Relaxed structures from a DFT study of Zn on Al's site near the interface of amorphous Al2O3 on amorphous InGaZn4O7

They can include metastable forms and reference structures, such as a clean host or a free molecule. Learned potentials proposed many of the starting structures, and made any amorphous part.

A periodic cell (Al103Ga22In22O310Zn89, net moment 1 μB), relaxed in HSE06:
546
Lattice="11 11 0 -11 11 0 0 0 25.5228" pbc="T T T"
Zn 3.571 4.386 0.047
Al -7.381 12.346 0.039
Al 3.626 12.352 0.022
Zn 3.57 15.391 0.029
Zn 0.555 1.337 0.194
O -2.433 7.764 0.17
Zn 0.562 12.347 0.165
O -5.485 14.875 0.171
O 5.517 14.883 0.16
O -2.431 18.774 0.169
Al -0.31 4.59 0.335
Al -0.302 15.588 0.32
Zn 2.253 6.975 0.354
Zn -0.477 7.913 0.42
Zn -5.91 8.638 0.365
Zn 5.099 8.643 0.357
Zn 2.245 17.971 0.356
Zn -0.474 18.909 0.419
Ga -4.351 11.501 0.5
Ga 6.65 11.507 0.487
O -3.99 9.733 0.569
O 7.008 9.738 0.56
In -3.423 5.83 0.658
In -3.413 16.836 0.661
O -7.798 8.841 0.771
O 3.211 8.848 0.765
O 3.001 5.618 1.424
O -4.987 7.206 1.413
O 6.017 7.209 1.417
Zn -2.381 13.309 1.406
Zn 8.626 13.291 1.423
O 3.002 16.61 1.419
O -7.04 12.857 1.697
O 3.96 12.869 1.68
O -0.561 1.553 1.838
O -0.564 12.561 1.808
O -3.224 3.977 2.057
O -0.129 4.484 2.118
O 0.872 7.608 2.094
In -3.254 8.451 2.105
In 7.752 8.46 2.098
O -4.121 12.364 2.105
O 6.868 12.361 2.099
O -3.229 14.99 2.055
O -0.124 15.477 2.102
O 0.873 18.598 2.086
In -5.279 14.194 2.268
In 5.726 14.199 2.253
Zn 4.472 6.521 2.376
Zn 4.465 17.525 2.372
O -2.35 6.584 2.545
O -2.332 17.594 2.549
Zn 1.367 5.707 2.566
Zn -8.634 8.899 2.61
Zn 2.377 8.9 2.596
Zn 1.368 16.698 2.564
Zn -0.306 10.9 2.763
Zn 10.729 10.894 2.808
O -1.463 9.353 2.944
O -1.464 20.361 2.946
O -9.313 10.682 3.04
O 1.672 10.687 3.028
Ga 3.056 11.967 3.026
Ga -7.941 11.957 3.053
Zn 0.334 13.796 3.145
Zn 0.338 2.799 3.158
O 4.863 4.869 3.311
O 4.883 15.879 3.3
Zn -0.504 7.695 3.536
Zn -0.515 18.687 3.521
In -2.064 4.825 3.634
O -7.201 7.912 3.617
O 3.792 7.909 3.617
O -4.038 9.579 3.636
O 6.953 9.576 3.628
In -2.061 15.825 3.633
O 2.182 2.448 3.796
O -6.587 11.012 3.84
O 4.389 11.015 3.83
Zn 6.297 11.637 3.843
O 2.179 13.445 3.786
Zn -4.678 11.644 3.856
O 1.951 5.47 4.444
Zn -5.715 8.946 4.438
Zn 5.293 8.922 4.434
O -5.436 13.536 4.362
O 5.537 13.542 4.35
O 1.962 16.451 4.438
In 3.424 3.865 4.644
Ga -2.357 9.999 4.594
Ga 8.636 9.998 4.589
In 3.451 14.853 4.616
O -0.792 3.4 4.687
O -0.79 14.399 4.674
Zn -5.238 5.716 4.833
O 10.27 11.145 4.791
O -0.731 11.162 4.766
Zn -5.253 16.706 4.84
O 0.919 19.363 4.847
O 0.926 8.393 4.869
O -1.044 6.312 5.013
O -1.039 17.299 5.02
Zn 2.609 7.314 5.08
Zn 1.042 10.348 5.091
Zn 2.607 18.304 5.068
Zn -9.995 10.303 5.225
O -3.418 5.008 5.283
O 7.661 11.416 5.345
O -3.423 16.014 5.274
O -3.328 11.405 5.371
O -4.644 7.366 5.558
O 6.334 7.361 5.558
In 0.379 4.837 5.736
Zn -6.733 11.478 5.721
Zn 4.231 11.457 5.717
In 0.389 15.821 5.73
O -2.07 8.627 5.79
O -2.086 19.617 5.777
Ga -2.87 6.857 5.907
Zn -1.591 12.521 5.948
Zn 9.409 12.529 5.932
Ga -2.888 17.85 5.897
O -6.365 15.629 6.092
O 4.638 15.636 6.076
O -5.928 9.732 6.206
O 5.062 9.73 6.182
O -8.585 11.227 6.195
O 2.377 11.2 6.2
In -4.554 14.214 6.187
In 6.436 14.212 6.177
In -0.246 7.955 6.595
In -0.263 18.92 6.578
O 1.802 3.585 6.662
O 1.79 14.567 6.679
O 3.245 18.713 6.839
O 3.228 7.712 6.861
Zn -4.376 10.789 6.923
Zn 6.604 10.802 6.889
Zn 1.512 1.662 7.012
O -5.624 12.449 7.021
O 5.345 12.451 7.003
Zn 1.502 12.644 7.036
O 8.178 13.442 7.144
Zn -5.673 8.115 7.227
Zn 5.295 8.125 7.231
O -2.811 13.458 7.152
O 0.544 6.162 7.414
Zn -8.202 9.583 7.428
Zn 2.739 9.575 7.445
O 0.555 17.151 7.415
O 0.753 20.461 7.444
O -0.304 1.455 7.583
O 0.742 9.409 7.596
O -0.313 12.451 7.61
O -2.283 6.894 7.735
O -2.283 17.884 7.716
Zn 4.668 5.107 7.987
Zn 4.674 16.107 7.965
O -4.754 15.037 8.191
O 6.247 15.037 8.186
Zn 2.323 17.776 8.228
Zn 2.307 6.783 8.264
O 6.725 9.649 8.428
Zn -1.291 2.85 8.539
Ga 1.967 3.829 8.522
O -5.412 6.746 8.537
O 5.589 6.753 8.54
O -4.238 9.638 8.464
Ga 1.964 14.816 8.531
Zn -6.765 12.185 8.573
Zn 4.233 12.17 8.578
Zn -1.296 13.853 8.566
Zn 0.053 21.812 8.616
Zn 0.025 10.823 8.667
Zn -3.699 5.629 8.827
Zn -4 13.368 8.811
Zn 7.002 13.369 8.796
Zn -3.702 16.613 8.832
Zn -0.772 5.728 8.945
O -7.167 10.301 8.925
O 3.818 10.284 8.917
O -8.459 13.105 8.877
O 2.547 13.098 8.894
Zn -0.749 16.712 8.957
O 3.099 5.11 9.121
In -2.666 8.507 9.146
In 8.264 8.484 9.088
O 3.109 16.106 9.11
O -2.226 4.45 9.337
O 0.367 3.992 9.38
O 0.394 14.999 9.432
O -2.213 15.469 9.351
O 9.486 10.078 9.62
O -1.515 10.133 9.719
O 2.358 7.67 9.919
O -5.329 12.428 9.93
O 5.703 12.399 9.915
O 2.39 18.709 9.859
Zn 5.652 10.218 10.081
Zn -5.299 10.254 10.099
O 8.575 13.017 10.096
O -2.439 13.052 10.102
O -9.852 10.927 10.248
O -0.564 7.122 10.275
O 1.161 10.95 10.283
O -0.514 18.113 10.267
O -3.47 7.085 10.414
Zn 5.499 7.24 10.412
Zn -5.475 7.277 10.396
O -3.474 18.074 10.405
In -8.151 9.593 10.684
In 2.822 9.587 10.682
Ga 8.522 11.3 10.726
Ga -2.43 11.383 10.856
In -8.85 12.658 10.95
In 2.153 12.679 10.984
Ga -2.577 3.673 11.094
Ga 1.06 7.226 11.11
Ga -2.584 14.693 11.122
Ga 1.124 18.228 11.066
O -6.228 8.842 11.245
O 4.728 8.817 11.235
Zn 3.486 16.094 11.228
Zn 0.334 4.324 11.345
O 7.158 10.315 11.324
Zn -0.261 20.834 11.306
Zn 3.426 5.105 11.354
Zn -0.217 9.95 11.401
O -3.861 10.463 11.405
Ga -5.611 13.495 11.39
Ga 5.405 13.452 11.383
O -4.403 14.911 11.373
O 6.622 14.86 11.392
Zn 0.407 15.392 11.401
O -7.327 14.174 11.474
O 3.714 14.175 11.47
Zn -2.026 6.958 11.741
O 3.538 11.321 11.747
Zn -2.013 17.934 11.699
O -1.439 4.935 11.841
O -7.509 11.301 11.797
O -1.397 15.94 11.849
O -6.048 6.139 11.952
O 4.915 6.169 11.989
O 1.21 19.789 12.026
O 0.66 2.563 12.079
O 1.589 5.675 12.072
O 1.233 8.78 12.076
O 9.703 11.26 12.129
O 1.729 16.75 12.067
O -1.184 11.434 12.19
O 0.74 13.648 12.161
O -1.647 8.701 12.575
O -1.573 19.604 12.634
Zn -4.537 5.289 12.79
Zn -4.552 16.319 12.802
O -2.533 13.659 12.914
Ga -0.804 1.77 12.969
O -2.413 2.696 12.975
Zn -6.253 7.858 12.986
Zn 4.734 7.925 13.005
Zn -3.293 9.616 13.036
Zn 7.777 9.576 13.011
O 5.676 12.631 13.118
O -5.389 12.668 13.139
Ga -0.809 12.99 13.124
Al -6.882 11.536 13.399
Al 4.15 11.514 13.366
O -3.01 6.233 13.641
O -3.005 17.233 13.626
Zn -0.075 8.712 13.688
Zn 0.045 19.587 13.685
Zn -1.42 5.183 13.802
Zn -1.322 16.343 13.807
O 2.895 7.249 13.9
O 3.022 18.561 13.884
Al 2.05 17.08 14.039
Al 1.562 5.71 14.059
O -4.647 8.333 14.129
O 6.378 8.333 14.075
Ga 7.166 13.394 14.116
Ga -3.892 13.457 14.128
Zn 1.588 13.722 14.144
Zn -6.694 14.218 14.112
Zn 4.341 14.221 14.092
Zn 1.537 2.673 14.209
O 0.098 6.835 14.174
O 4.336 9.963 14.196
O 3.192 12.652 14.202
O 2.78 15.444 14.242
O 2.783 4.406 14.258
O -6.76 10.001 14.329
O -7.848 12.633 14.261
O 6.224 15.043 14.347
O 0.279 17.701 14.268
O 0.089 4.222 14.365
O -0.392 14.844 14.385
O -4.828 15.09 14.354
O 0.065 1.351 14.466
O 0.13 12.396 14.524
O -3.811 10.662 14.632
O 7.245 10.654 14.597
O 1.037 9.737 14.831
O 1.244 20.708 14.783
Al -8.152 8.966 14.929
Al -3.398 7.347 14.99
Zn 2.76 8.971 15.008
Al -3.448 18.313 14.979
Al 5.801 9.773 15.214
Al -5.222 9.772 15.274
Al -10.652 11.047 15.546
Al 0.304 11.104 15.612
O -1.907 7.957 15.802
O -3.254 12.927 15.799
O 7.888 12.886 15.773
O -2.008 18.833 15.872
O 1.397 5.736 15.999
O 4.274 5.727 16.021
Al -0.066 6.896 15.964
O 9.724 10.416 15.953
O -1.342 10.55 16.046
Al -2.951 11.224 16.03
Al 8.132 11.164 15.998
Al 5.92 15.779 16.046
O 4.397 16.703 16.021
O 1.906 17.031 16.013
Al -0.204 14.791 16.101
Al -5.128 15.808 16.065
Al 0.273 17.709 16.083
Al 0.087 4.199 16.179
Al 2.999 4.425 16.171
O 4.6 14.238 16.161
O -6.378 14.267 16.192
Al 3.014 15.432 16.153
O -4.278 17.41 16.207
O 1.635 3.195 16.274
O -4.102 6.391 16.275
O 1.53 14.281 16.267
O -1.102 5.595 16.518
O 5.346 11.179 16.526
O -7.821 8.47 16.573
O -5.668 11.181 16.576
O -0.827 16.448 16.624
O 3.188 8.238 16.704
O -4.651 8.912 16.72
O 6.308 8.896 16.679
O -3.626 4.162 16.957
Al -1.263 9.077 17
O -3.585 15.219 16.982
O 0.355 19.215 17.04
Al -1.262 19.958 16.96
O 0.306 8.244 17.095
O -10.079 11.521 17.055
O 0.889 11.602 17.113
Al -6.143 12.802 17.148
Al 4.886 12.787 17.133
O -0.957 3.14 17.155
O -1.156 13.938 17.241
Al 8.111 13.629 17.439
Al 3.497 17.495 17.399
Al 1.628 1.98 17.536
Al -2.555 5.439 17.517
Al 3.566 6.535 17.489
Al 1.653 13.039 17.548
Al -3.034 13.597 17.532
Al -2.376 16.362 17.571
O 7.738 10.929 17.722
Al -4.604 7.492 17.831
Al 6.434 7.456 17.781
O -3.301 11.017 17.774
Al 1.935 19.69 17.822
O 3.078 4.769 17.946
Al 1.905 8.588 17.874
Al 6.073 10.223 17.946
O 3.311 12.538 17.942
O 3.094 15.734 17.939
Al -4.94 10.262 18.004
O -7.699 12.529 17.96
O 6.224 13.335 18.208
O -4.814 13.377 18.229
O -5.997 6.582 18.441
O 5.065 6.547 18.482
O -3.188 17.603 18.541
O -3.267 6.633 18.625
O 2.413 18.221 18.613
O 2.399 7.148 18.694
O -1.534 9.457 18.704
O -1.475 20.427 18.662
O 2.204 10.016 18.827
O 1.149 2.952 18.931
O -8.773 10.047 18.863
O 8.96 12.871 18.872
O 1.111 13.972 18.936
Al -0.731 3.152 19.021
O -1.887 4.577 19.065
O -5.044 8.842 19.097
O 6.007 8.816 19.078
O -2.194 12.917 19.073
Al -0.781 14.082 19.102
O -1.809 15.584 19.128
Al 8.97 11.13 19.184
Al 3.321 11.316 19.223
O 5.083 11.117 19.288
O -5.906 11.161 19.349
Al -2.074 11.161 19.253
Al -7.665 11.354 19.276
Al 2.527 4.195 19.491
Al 2.527 15.21 19.5
Al 5.757 14.109 19.697
Al -5.246 14.111 19.75
O -4.554 4.703 20.061
O 1.142 5.279 20.098
Al -5.808 5.944 20.077
Al 5.205 5.931 20.124
Al -0.998 8.508 20.075
O -7.043 14.121 20.114
O 3.962 14.125 20.102
O -4.527 15.702 20.084
O 1.14 16.316 20.066
Al -0.988 19.516 20.07
Al -2.821 5.629 20.156
O 0.728 8.417 20.166
Al -2.815 16.64 20.156
O 0.735 19.415 20.167
O 10.686 11.243 20.27
O -0.327 11.265 20.274
Al 2.026 17.976 20.328
Al 2.019 6.95 20.377
Al -9.811 10.148 20.438
Al 1.174 10.153 20.416
O -1.651 6.991 20.474
O 7.791 10.877 20.53
O -1.673 18.013 20.468
Al 5.062 8.643 20.568
Al -5.965 8.651 20.59
O -3.242 10.831 20.579
O 3.57 16.591 20.633
O 3.584 5.574 20.671
Al 6.116 11.349 20.795
O -8.551 11.431 20.808
O 2.455 11.412 20.77
O -0.471 3.035 20.895
Al -4.893 11.359 20.888
O -0.461 14.035 20.944
O -7.689 8.343 20.983
O 3.336 8.332 20.994
O 5.922 13.065 21.119
O -5.149 7.165 21.197
O 5.871 7.166 21.213
O -5.096 13.081 21.175
Al 0.579 4.332 21.433
Al 0.568 15.378 21.414
Al -0.253 1.443 21.641
O 5.333 10.004 21.636
O -1.493 20.199 21.642
O -1.482 9.189 21.654
O -5.703 9.996 21.672
Al -0.248 12.437 21.672
Al 4.292 13.631 21.828
Al -6.756 13.643 21.861
O -2.624 5.549 22.028
O 2.182 14.781 22.029
O -2.624 16.561 22.026
O 2.203 3.75 22.061
O 1.84 17.646 22.137
O 1.846 6.64 22.16
Al -1.968 7.296 22.194
Al -2.583 10.498 22.236
Al 8.421 10.522 22.209
Al -1.971 18.309 22.191
O -10.044 10.074 22.372
O 0.953 10.083 22.36
Al 3.292 5.334 22.528
O -1.755 12.138 22.537
O 9.246 12.157 22.518
Al 3.283 16.338 22.5
Al -8.656 11.329 22.594
Al 2.362 11.322 22.561
Al -8.022 8.069 22.749
O 3.973 12.152 22.749
Al 2.999 8.072 22.757
O -7.045 12.156 22.787
O -6.283 15.083 22.838
O 4.72 15.08 22.811
O 1.056 1.628 22.925
O 1.085 12.622 22.921
O -0.208 4.797 22.965
O -3.363 7.929 23.014
O 7.643 7.927 23.029
O -4.158 11.329 23
O 6.859 11.329 23.001
O -0.215 15.83 22.953
Al -5.023 7.217 23.085
Al 5.985 7.22 23.098
O -6.786 6.827 23.162
O 4.222 6.824 23.183
Al -2.042 4.585 23.343
O -0.556 7.491 23.273
Al -2.042 15.597 23.339
O -0.558 18.506 23.266
Al -0.377 9.31 23.365
Al -5.934 10.568 23.393
Al 5.089 10.583 23.361
O -3.438 14.39 23.404
O 7.559 14.384 23.404
Al -0.381 20.318 23.37
O -7.738 9.848 23.489
O 3.27 9.856 23.475
Al -3.099 12.67 23.547
Al 7.912 12.667 23.552
Al 0.822 17.363 23.644
Al 0.824 6.355 23.658
Al 1.64 3.266 23.78
Al 1.655 14.272 23.751
O -2.029 9.948 23.896
O 8.974 9.965 23.882
Al -4.952 15.217 24.014
Al 6.043 15.219 23.999
O 2.277 5.092 24.097
O -5.24 8.869 24.087
O 5.759 8.88 24.075
O 2.283 16.093 24.08
O -4.464 5.879 24.217
O 1.946 7.878 24.218
O -4.458 16.877 24.229
O 1.94 18.871 24.216
Al 7.712 8.908 24.544
Al -3.296 8.891 24.55
O 3.018 13.736 24.747
O -7.995 13.736 24.775
Al -8.879 9.571 24.999
Al 2.127 9.58 24.992
O 0.388 3.164 25.105
O -1.92 4.752 25.121
O 0.305 9.544 25.076
O -5.951 11.41 25.087
O 5.057 11.425 25.064
O 0.396 14.169 25.073
O -1.917 15.749 25.12
O 0.301 20.541 25.082
O -2.986 12.48 25.269
O 8.03 12.48 25.274
O 0.349 6.157 25.423
O 0.35 17.156 25.411
O -8.826 11.321 25.493
O 2.182 11.324 25.502
